Relaxed structures from a DFT study of SiMe4 adsorbed on amorphous Al2O3 with 7.2 OH per nm²

They can include metastable forms and reference structures, such as a clean host or a free molecule. Learned potentials proposed many of the starting structures, and made any amorphous part.

A slab (Al36C4H26O61Si), relaxed in r2SCAN+rVV10 with the first 52 atoms held:
128
Lattice="10.3634 0 0 -0.0736 10.699 0 0 0 33" pbc="T T F"
H 0.559 4.656 5
H 9.607 0.713 5.199
H 5.632 10.403 5.731
O 0.467 5.129 5.829
O 9.748 10.666 5.761
H 9.216 6.821 6.071
O 5.081 10.394 6.52
H 5.85 3.325 6.611
H 1.074 0.032 6.696
O 8.667 6.339 6.703
O 9.895 2.857 6.856
O 7.309 9.059 6.923
O 7.394 1.112 7.008
O 5.21 2.731 7.013
O 2.407 3.369 7.13
Al 9.449 4.684 7.081
Al 1.776 5.05 7.104
O 2.843 6.349 7.106
Al 8.641 10.293 7.097
O 1.708 0.529 7.281
Al 1.059 2.227 7.485
Al 5.694 1.061 7.626
O 7.882 4.029 7.639
O 9.609 8.793 7.656
Al 5.698 9.097 7.78
Al 8.473 2.212 7.85
Al 8.071 7.673 7.858
O 3.776 9.044 8.201
Al 3.864 3.176 8.336
O 0.419 4.942 8.326
O 9.387 0.712 8.424
Al 3.141 7.388 8.432
O 4.031 1.361 8.509
O 6.329 7.542 8.528
Al 2.936 10.63 8.5
O 5.972 10.427 8.972
Al 6.879 4.149 9.114
O 0.801 2.328 9.245
O 5.134 4.168 9.174
Al 10.305 8.272 9.16
O 1.593 7.613 9.329
O 9.011 7.104 9.36
O 7.605 2.534 9.503
O 2.728 4.054 9.619
Al 0.226 0.58 9.739
O 4.096 6.629 9.674
Al 0.954 4.024 9.782
O 1.936 10.629 9.955
O 7.274 5.504 10.122
Al 5.875 6.843 10.183
O 9.971 9.604 10.252
Al 4.009 4.947 10.604
Al 5.887 10.122 10.643
Al 8.891 5.934 10.7
O 10.054 4.547 10.953
Al 8.015 1.816 11.087
Al 1.988 7.269 11.084
O 9.744 1.328 11.215
O 6.371 8.447 11.19
O 4.388 10.533 11.502
O 6.893 0.551 11.575
O 2.473 5.648 11.565
O 5.234 5.969 11.62
O 0.268 7.425 11.667
Al 2.55 10.395 11.693
O 4.514 3.566 11.763
Al 10.092 9.125 11.898
O 2.736 8.532 12.067
O 7.629 3.122 12.176
O 2.305 1.428 12.323
O 8.613 5.933 12.508
O 0.877 10.225 12.535
Al 0.396 1.204 12.719
Al 3.492 2.588 12.823
Al 6.011 3.333 12.777
Al 9.672 4.363 12.808
Al 7.06 8.504 12.87
Al 5.335 0.231 13.049
O 8.811 8.623 12.964
O 0.302 2.917 13.341
Al 2.266 5.354 13.307
Al 5.125 6.138 13.324
O 5.067 1.912 13.497
O 0.547 5.511 13.536
Al 9.958 7.041 13.463
H 1.238 3.249 13.659
O 2.634 3.741 13.798
O 6.486 7.142 13.803
O 6.609 9.986 13.783
O 9.407 0.922 13.941
O 6.04 4.712 13.918
O 3.49 6.561 13.875
Al 2.849 8.331 13.94
O 3.861 9.996 13.908
Al 7.638 5.631 14.09
O 0.983 8.045 14.181
O 8.644 4.14 14.328
Al 8.035 10.652 14.651
Al 9.127 2.515 14.869
O 8.851 6.74 14.941
H 3.846 10.117 14.873
H 0.835 8.357 15.083
O 7.589 1.556 15.34
H 8.566 7.585 15.347
H 2.797 1.452 15.488
O 3.033 8.569 15.699
O 8.475 9.413 15.786
H 6.918 1.811 15.981
H 5.294 2.908 16.141
O 10.031 2.552 16.328
H 2.515 4.413 16.278
H 3.043 7.797 16.264
C 2.612 1.213 16.541
H 0.24 3.3 16.499
H 8.919 9.662 16.598
H 3.028 0.223 16.749
H 1.529 1.165 16.669
C 5.198 2.625 17.195
C 2.593 4.205 17.349
H 5.643 1.636 17.36
Si 3.372 2.522 17.633
H 5.748 3.347 17.801
H 1.597 4.27 17.795
H 3.198 4.993 17.804
C 3.193 2.047 19.434
H 3.678 1.091 19.642
H 2.139 1.95 19.705
H 3.637 2.797 20.093

A slab (Al36C4H26O61Si), relaxed in r2SCAN+rVV10 with the first 52 atoms held:
128
Lattice="10.3634 0 0 -0.0736 10.699 0 0 0 33" pbc="T T F"
H 0.559 4.656 5
H 9.607 0.713 5.199
H 5.632 10.403 5.731
O 0.467 5.129 5.829
O 9.748 10.666 5.761
H 9.216 6.821 6.071
O 5.081 10.394 6.52
H 5.85 3.325 6.611
H 1.074 0.032 6.696
O 8.667 6.339 6.703
O 9.895 2.857 6.856
O 7.309 9.059 6.923
O 7.394 1.112 7.008
O 5.21 2.731 7.013
O 2.407 3.369 7.13
Al 9.449 4.684 7.081
Al 1.776 5.05 7.104
O 2.843 6.349 7.106
Al 8.641 10.293 7.097
O 1.708 0.529 7.281
Al 1.059 2.227 7.485
Al 5.694 1.061 7.626
O 7.882 4.029 7.639
O 9.609 8.793 7.656
Al 5.698 9.097 7.78
Al 8.473 2.212 7.85
Al 8.071 7.673 7.858
O 3.776 9.044 8.201
Al 3.864 3.176 8.336
O 0.419 4.942 8.326
O 9.387 0.712 8.424
Al 3.141 7.388 8.432
O 4.031 1.361 8.509
O 6.329 7.542 8.528
Al 2.936 10.63 8.5
O 5.972 10.427 8.972
Al 6.879 4.149 9.114
O 0.801 2.328 9.245
O 5.134 4.168 9.174
Al 10.305 8.272 9.16
O 1.593 7.613 9.329
O 9.011 7.104 9.36
O 7.605 2.534 9.503
O 2.728 4.054 9.619
Al 0.226 0.58 9.739
O 4.096 6.629 9.674
Al 0.954 4.024 9.782
O 1.936 10.629 9.955
O 7.274 5.504 10.122
Al 5.875 6.843 10.183
O 9.971 9.604 10.252
Al 4.009 4.947 10.604
Al 5.887 10.122 10.643
Al 8.891 5.934 10.699
O 10.055 4.548 10.953
Al 8.015 1.815 11.087
Al 1.989 7.27 11.084
O 9.744 1.327 11.215
O 6.371 8.447 11.19
O 4.388 10.533 11.503
O 6.893 0.55 11.575
O 2.473 5.648 11.565
O 5.235 5.969 11.62
O 0.269 7.426 11.668
Al 2.55 10.395 11.692
O 4.513 3.566 11.764
Al 10.092 9.126 11.898
O 2.736 8.532 12.067
O 7.628 3.122 12.175
O 2.306 1.428 12.324
O 8.614 5.934 12.508
O 0.877 10.226 12.535
Al 0.396 1.205 12.72
Al 3.492 2.588 12.825
Al 6.01 3.333 12.778
Al 9.674 4.364 12.808
Al 7.061 8.505 12.87
Al 5.336 0.23 13.049
O 8.812 8.624 12.964
O 0.304 2.918 13.34
Al 2.267 5.353 13.307
Al 5.126 6.137 13.324
O 5.067 1.911 13.497
O 0.548 5.512 13.537
Al 9.96 7.042 13.463
H 1.239 3.249 13.659
O 2.634 3.741 13.8
O 6.487 7.143 13.802
O 6.61 9.986 13.783
O 9.409 0.924 13.945
O 6.041 4.712 13.917
O 3.491 6.56 13.873
Al 2.851 8.329 13.94
O 3.865 9.993 13.91
Al 7.638 5.632 14.089
O 0.985 8.046 14.182
O 8.644 4.141 14.326
Al 8.036 10.652 14.651
Al 9.122 2.517 14.872
O 8.852 6.741 14.94
H 3.856 10.11 14.876
H 0.839 8.353 15.086
O 7.586 1.555 15.34
H 8.568 7.586 15.347
H 2.704 1.403 15.461
O 3.039 8.558 15.7
O 8.476 9.412 15.786
H 6.911 1.801 15.981
H 5.239 2.797 16.13
O 10.014 2.566 16.337
H 2.508 4.351 16.305
H 3.057 7.782 16.258
C 2.526 1.147 16.511
H 0.229 3.311 16.501
H 8.92 9.661 16.598
H 2.921 0.144 16.695
H 1.443 1.123 16.651
C 5.148 2.484 17.175
H 5.569 1.48 17.303
C 2.587 4.124 17.372
Si 3.322 2.416 17.623
H 5.719 3.175 17.799
H 1.597 4.209 17.827
H 3.218 4.888 17.835
C 3.139 1.911 19.415
H 3.597 0.937 19.601
H 2.084 1.837 19.69
H 3.607 2.634 20.088

A slab (Al36C4H26O61Si), relaxed in r2SCAN+rVV10 with the first 52 atoms held:
128
Lattice="10.3634 0 0 -0.0736 10.699 0 0 0 33" pbc="T T F"
H 0.559 4.656 5
H 9.607 0.713 5.199
H 5.632 10.403 5.731
O 0.467 5.129 5.829
O 9.748 10.666 5.761
H 9.216 6.821 6.071
O 5.081 10.394 6.52
H 5.85 3.325 6.611
H 1.074 0.032 6.696
O 8.667 6.339 6.703
O 9.895 2.857 6.856
O 7.309 9.059 6.923
O 7.394 1.112 7.008
O 5.21 2.731 7.013
O 2.407 3.369 7.13
Al 9.449 4.684 7.081
Al 1.776 5.05 7.104
O 2.843 6.349 7.106
Al 8.641 10.293 7.097
O 1.708 0.529 7.281
Al 1.059 2.227 7.485
Al 5.694 1.061 7.626
O 7.882 4.029 7.639
O 9.609 8.793 7.656
Al 5.698 9.097 7.78
Al 8.473 2.212 7.85
Al 8.071 7.673 7.858
O 3.776 9.044 8.201
Al 3.864 3.176 8.336
O 0.419 4.942 8.326
O 9.387 0.712 8.424
Al 3.141 7.388 8.432
O 4.031 1.361 8.509
O 6.329 7.542 8.528
Al 2.936 10.63 8.5
O 5.972 10.427 8.972
Al 6.879 4.149 9.114
O 0.801 2.328 9.245
O 5.134 4.168 9.174
Al 10.305 8.272 9.16
O 1.593 7.613 9.329
O 9.011 7.104 9.36
O 7.605 2.534 9.503
O 2.728 4.054 9.619
Al 0.226 0.58 9.739
O 4.096 6.629 9.674
Al 0.954 4.024 9.782
O 1.936 10.629 9.955
O 7.274 5.504 10.122
Al 5.875 6.843 10.183
O 9.971 9.604 10.252
Al 4.009 4.947 10.604
Al 5.891 10.124 10.644
Al 8.892 5.934 10.7
O 10.052 4.545 10.953
Al 8.019 1.817 11.086
Al 1.986 7.268 11.083
O 9.746 1.327 11.215
O 6.37 8.446 11.19
O 4.389 10.528 11.505
O 6.9 0.551 11.572
O 2.472 5.649 11.564
O 5.235 5.968 11.62
O 0.264 7.422 11.665
Al 2.55 10.391 11.692
O 4.519 3.565 11.76
Al 10.089 9.123 11.898
O 2.734 8.53 12.067
O 7.64 3.123 12.183
O 2.303 1.425 12.316
O 8.607 5.926 12.511
O 0.876 10.22 12.535
Al 0.398 1.2 12.717
Al 3.489 2.587 12.813
Al 6.014 3.329 12.777
Al 9.663 4.355 12.808
Al 7.057 8.501 12.869
O 8.808 8.618 12.962
Al 5.323 0.225 13.056
O 0.293 2.91 13.345
Al 2.259 5.353 13.307
Al 5.124 6.136 13.323
O 5.066 1.91 13.489
O 0.539 5.507 13.533
Al 9.954 7.036 13.46
H 1.235 3.247 13.661
O 2.622 3.737 13.78
O 6.484 7.14 13.805
O 6.603 9.983 13.782
O 9.408 0.91 13.943
O 6.039 4.709 13.919
O 3.488 6.561 13.872
Al 2.843 8.329 13.94
O 3.846 10.002 13.911
Al 7.636 5.628 14.095
O 0.978 8.038 14.178
O 8.647 4.138 14.347
Al 8.028 10.65 14.65
Al 9.145 2.506 14.86
O 8.849 6.74 14.944
H 3.816 10.129 14.876
H 0.844 8.331 15.088
O 7.579 1.56 15.327
H 8.562 7.586 15.345
H 3.51 1.689 15.48
O 3.011 8.575 15.699
O 8.458 9.414 15.792
H 6.955 1.806 16.014
H 3.412 4.943 16.078
H 1.95 1.608 16.32
O 10.091 2.496 16.297
H 3.04 7.804 16.266
H 5.765 3.332 16.436
C 3.034 1.589 16.458
H 8.952 9.663 16.575
H 0.031 3.329 16.655
H 3.309 0.615 16.875
H 1.872 4.652 16.88
C 2.955 4.65 17.026
C 5.486 3.066 17.462
Si 3.609 2.977 17.569
H 5.939 2.107 17.737
H 3.195 5.412 17.773
H 5.913 3.824 18.122
C 3.079 2.641 19.331
H 1.99 2.574 19.399
H 3.488 1.696 19.695
H 3.408 3.431 20.01

A slab (Al36C4H26O61Si), relaxed in r2SCAN+rVV10 with the first 52 atoms held:
128
Lattice="10.3634 0 0 -0.0736 10.699 0 0 0 33" pbc="T T F"
H 0.559 4.656 5
H 9.607 0.713 5.199
H 5.632 10.403 5.731
O 0.467 5.129 5.829
O 9.748 10.666 5.761
H 9.216 6.821 6.071
O 5.081 10.394 6.52
H 5.85 3.325 6.611
H 1.074 0.032 6.696
O 8.667 6.339 6.703
O 9.895 2.857 6.856
O 7.309 9.059 6.923
O 7.394 1.112 7.008
O 5.21 2.731 7.013
O 2.407 3.369 7.13
Al 9.449 4.684 7.081
Al 1.776 5.05 7.104
O 2.843 6.349 7.106
Al 8.641 10.293 7.097
O 1.708 0.529 7.281
Al 1.059 2.227 7.485
Al 5.694 1.061 7.626
O 7.882 4.029 7.639
O 9.609 8.793 7.656
Al 5.698 9.097 7.78
Al 8.473 2.212 7.85
Al 8.071 7.673 7.858
O 3.776 9.044 8.201
Al 3.864 3.176 8.336
O 0.419 4.942 8.326
O 9.387 0.712 8.424
Al 3.141 7.388 8.432
O 4.031 1.361 8.509
O 6.329 7.542 8.528
Al 2.936 10.63 8.5
O 5.972 10.427 8.972
Al 6.879 4.149 9.114
O 0.801 2.328 9.245
O 5.134 4.168 9.174
Al 10.305 8.272 9.16
O 1.593 7.613 9.329
O 9.011 7.104 9.36
O 7.605 2.534 9.503
O 2.728 4.054 9.619
Al 0.226 0.58 9.739
O 4.096 6.629 9.674
Al 0.954 4.024 9.782
O 1.936 10.629 9.955
O 7.274 5.504 10.122
Al 5.875 6.843 10.183
O 9.971 9.604 10.252
Al 4.009 4.947 10.604
Al 5.887 10.125 10.643
Al 8.892 5.934 10.701
O 10.053 4.546 10.951
Al 8.019 1.817 11.087
Al 1.988 7.267 11.083
O 9.745 1.326 11.214
O 6.37 8.45 11.193
O 4.388 10.535 11.505
O 6.89 0.556 11.575
O 2.477 5.649 11.569
O 5.235 5.968 11.618
O 0.267 7.42 11.664
Al 2.551 10.396 11.689
O 4.517 3.564 11.764
Al 10.092 9.122 11.897
O 2.735 8.532 12.064
O 7.641 3.129 12.177
O 2.31 1.424 12.33
O 8.609 5.925 12.513
O 0.878 10.221 12.533
Al 0.396 1.2 12.719
Al 3.496 2.587 12.831
Al 6.017 3.333 12.773
Al 9.661 4.353 12.807
Al 7.062 8.505 12.874
O 8.813 8.614 12.96
Al 5.341 0.232 13.05
O 0.302 2.914 13.332
Al 2.263 5.354 13.312
Al 5.128 6.139 13.32
O 5.076 1.914 13.499
O 0.543 5.503 13.533
Al 9.957 7.034 13.461
H 1.233 3.247 13.655
O 2.637 3.742 13.802
O 6.486 7.143 13.805
O 6.619 9.991 13.786
O 9.407 0.918 13.938
O 6.043 4.712 13.914
O 3.493 6.565 13.88
Al 2.843 8.332 13.933
O 3.884 9.984 13.914
Al 7.64 5.627 14.101
O 0.984 8.035 14.175
O 8.648 4.132 14.346
Al 8.041 10.653 14.662
Al 9.161 2.509 14.879
O 8.853 6.739 14.945
H 3.893 10.042 14.887
H 0.867 8.294 15.099
H 8.568 7.587 15.346
O 7.615 1.554 15.372
O 2.988 8.594 15.698
O 8.475 9.403 15.789
H 6.93 1.819 15.991
H 5.353 3.19 16.028
H 2.578 4.302 16.244
H 4.996 6.309 16.23
O 10.139 2.5 16.288
H 3.173 7.843 16.261
H 0.344 3.241 16.495
H 8.958 9.647 16.58
C 5.411 3.124 17.118
C 2.639 4.391 17.333
C 5.163 6.151 17.299
H 5.024 2.151 17.434
H 6.458 3.204 17.43
H 6.243 6.183 17.474
H 2.048 5.255 17.649
H 2.181 3.497 17.764
H 4.732 7.007 17.827
Si 4.424 4.529 17.88
C 4.535 4.428 19.744
H 4.139 3.479 20.113
H 5.569 4.511 20.087
H 3.965 5.23 20.219
